Relaxed crystal structures

Na6ZnS4 (P63mc), relaxed in r2SCAN:
{"group": "P6_3mc", "cell": {"a": 8.892, "c": 6.868}, "sites": [["Na", "6c", 0.1474, 0.8526, 0], ["Na", "6c", 0.4697, 0.5303, 0.327], ["Zn", "2b", "1/3", "2/3", 0.7107], ["S", "2b", "1/3", "2/3", 0.0551], ["S", "6c", 0.188, 0.812, 0.6037]]}

Na3PS4 (P-421c), relaxed in r2SCAN:
{"group": "P-42_1c", "cell": {"a": 6.925, "c": 7.112}, "sites": [["Na", "4d", 0, 0.5, 0.4159], ["Na", "2a", 0, 0, 0], ["P", "2b", 0, 0, 0.5], ["S", "8e", 0.3085, 0.349, 0.1651]]}

Na4SnS4 (P-421c), relaxed in r2SCAN:
{"group": "P-42_1c", "cell": {"a": 7.827, "c": 6.967}, "sites": [["Na", "8e", 0.197, 0.5924, 0.0298], ["Sn", "2a", 0, 0, 0], ["S", "8e", 0.0943, 0.2395, 0.1893]]}

Na4SiS4 (P-421c), relaxed in r2SCAN:
{"group": "P-42_1c", "cell": {"a": 7.633, "c": 6.805}, "sites": [["Na", "8e", 0.2, 0.5905, 0.0299], ["Si", "2a", 0, 0, 0], ["S", "8e", 0.0844, 0.2171, 0.1763]]}

Na3SiHS3 (R3m), relaxed in r2SCAN:
{"group": "R3m", "cell": {"a": 11.017, "c": 4.939}, "sites": [["Na", "9b", 0.1729, 0.3458, 0.377], ["Si", "3a", 0, 0, -0.0024], ["S", "9b", 0.107, 0.214, 0.8765], ["H", "3a", 0, 0, 0.3007]]}

Na3SiS3F (R3m), relaxed in r2SCAN:
{"group": "R3m", "cell": {"a": 10.004, "c": 5.539}, "sites": [["Na", "9b", 0.1476, 0.2952, 0.377], ["Si", "3a", 0, 0, -0.0343], ["S", "9b", 0.117, 0.234, 0.8705], ["F", "3a", 0, 0, 0.27]]}

Na3POS3 (R3m), relaxed in r2SCAN:
{"group": "R3m", "cell": {"a": 9.628, "c": 5.739}, "sites": [["Na", "9b", 0.1355, 0.271, 0.389], ["P", "3a", 0, 0, 0.0016], ["S", "9b", 0.116, 0.232, 0.8799], ["O", "3a", 0, 0, 0.2694]]}

Na3VOS3 (R3m), relaxed in r2SCAN:
{"group": "R3m", "cell": {"a": 9.814, "c": 5.732}, "sites": [["Na", "9b", 0.1373, 0.2746, 0.387], ["V", "3a", 0, 0, -0.0038], ["S", "9b", 0.1219, 0.2438, 0.8786], ["O", "3a", 0, 0, 0.2847]]}

Na3POS3 (Cmc21), relaxed in r2SCAN:
{"group": "Cmc2_1", "cell": {"a": 9.306, "b": 9.26, "c": 7.911}, "sites": [["Na", "4a", 0, 0.2062, 0.48], ["Na", "8b", 0.2197, 0.463, 0.2486], ["P", "4a", 0, 0.2475, 0.0822], ["O", "4a", 0, 0.3526, 0.233], ["S", "4a", 0, 0.0423, 0.1795], ["S", "8b", 0.1812, 0.2815, 0.9395]]}

Na3PO2S2 (Fmm2), relaxed in r2SCAN:
{"group": "Fmm2", "cell": {"a": 8.332, "b": 8.882, "c": 7.904}, "sites": [["Na", "4a", 0, 0, 0.42], ["Na", "8b", 0.25, 0.25, 0.1632], ["P", "4a", 0, 0, 0.0468], ["O", "8d", 0.1518, 0, 0.1564], ["S", "8c", 0, 0.19, 0.8971]]}

Na3AgS2 (Ibam), relaxed in r2SCAN:
{"group": "Ibam", "cell": {"a": 6.404, "b": 12.559, "c": 6.876}, "sites": [["Na", "4b", 0.5, 0, 0.25], ["Na", "8g", 0, 0.2334, 0.25], ["Ag", "4c", 0, 0, 0], ["S", "8j", 0.2697, 0.1313, 0]]}

Na6CdS4 (P63mc), relaxed in PBEsol:
{"group": "P6_3mc", "cell": {"a": 9.086, "c": 6.931}, "sites": [["Na", "6c", 0.1475, 0.8525, 0], ["Na", "6c", 0.4669, 0.5331, 0.3362], ["Cd", "2b", "1/3", "2/3", 0.7135], ["S", "2b", "1/3", "2/3", 0.077], ["S", "6c", 0.1817, 0.8183, 0.6005]]}

Na3AsOS3 (R3m), relaxed in r2SCAN:
{"group": "R3m", "cell": {"a": 9.763, "c": 5.83}, "sites": [["Na", "9b", 0.1347, 0.2694, 0.388], ["As", "3a", 0, 0, -0.0044], ["S", "9b", 0.1215, 0.243, 0.8751], ["O", "3a", 0, 0, 0.2875]]}
